Relaxed surfaces of Y2Zn3 (Immm)

Miller indices refer to the conventional cell with roughly a = 8.7 Å, b = 5.7 Å, c = 4.2 Å. A slab's termination, or an adsorbate's site, needn't be the most stable one. Unless it was free, the lattice is the bulk crystal's, which may come from another functional.

A (110) slab (6 Y and 9 Zn atoms), relaxed in r2SCAN+rVV10:
15
Lattice="4.221 0 0 2.1105 5.2825 0 0 0 27.3934" pbc="T T F"
Y 2.111 0.51 7.779
Zn 2.111 3.619 7.941
Zn 4.221 2.72 9.03
Zn 2.111 2.039 10.278
Y 2.111 5.104 10.462
Y 4.221 2.954 12.292
Zn 2.111 0.717 12.479
Zn 0 0 13.697
Zn 4.221 4.565 14.915
Y 2.111 2.328 15.101
Y 4.221 0.178 16.931
Zn 4.221 3.244 17.115
Zn 2.111 2.563 18.363
Zn 4.221 1.663 19.452
Y 4.221 4.773 19.614

A (310) slab (12 Y and 18 Zn atoms), relaxed in r2SCAN+rVV10:
30
Lattice="4.221 0 0 2.1105 9.323 0 0 0 29.8872" pbc="T T F"
Zn 2.111 1.098 7.843
Y 2.109 6.216 8.152
Y 4.221 3.215 8.616
Zn 4.221 0.077 8.715
Zn 4.22 8.108 9.028
Zn 4.221 5.804 10.169
Y 2.11 1.397 10.769
Zn 2.111 4.617 10.958
Y 2.111 7.843 11.292
Zn 4.22 3.368 11.634
Zn 4.221 1.097 12.944
Y 4.221 5.894 13.294
Zn 4.221 9.15 13.622
Y 2.11 3.114 13.896
Zn 2.11 7.898 14.339
Zn 2.111 5.657 15.549
Y 4.221 1.118 15.991
Zn 4.221 4.404 16.265
Y 4.221 7.661 16.594
Zn 2.11 3.135 16.943
Zn 2.111 0.864 18.253
Y 2.11 5.712 18.595
Zn 2.11 8.937 18.929
Y 4.221 2.834 19.118
Zn 4.221 7.751 19.718
Zn 4.222 5.446 20.859
Zn 2.11 4.154 21.172
Y 2.111 1.017 21.271
Y 2.112 7.338 21.736
Zn 4.221 3.133 22.045
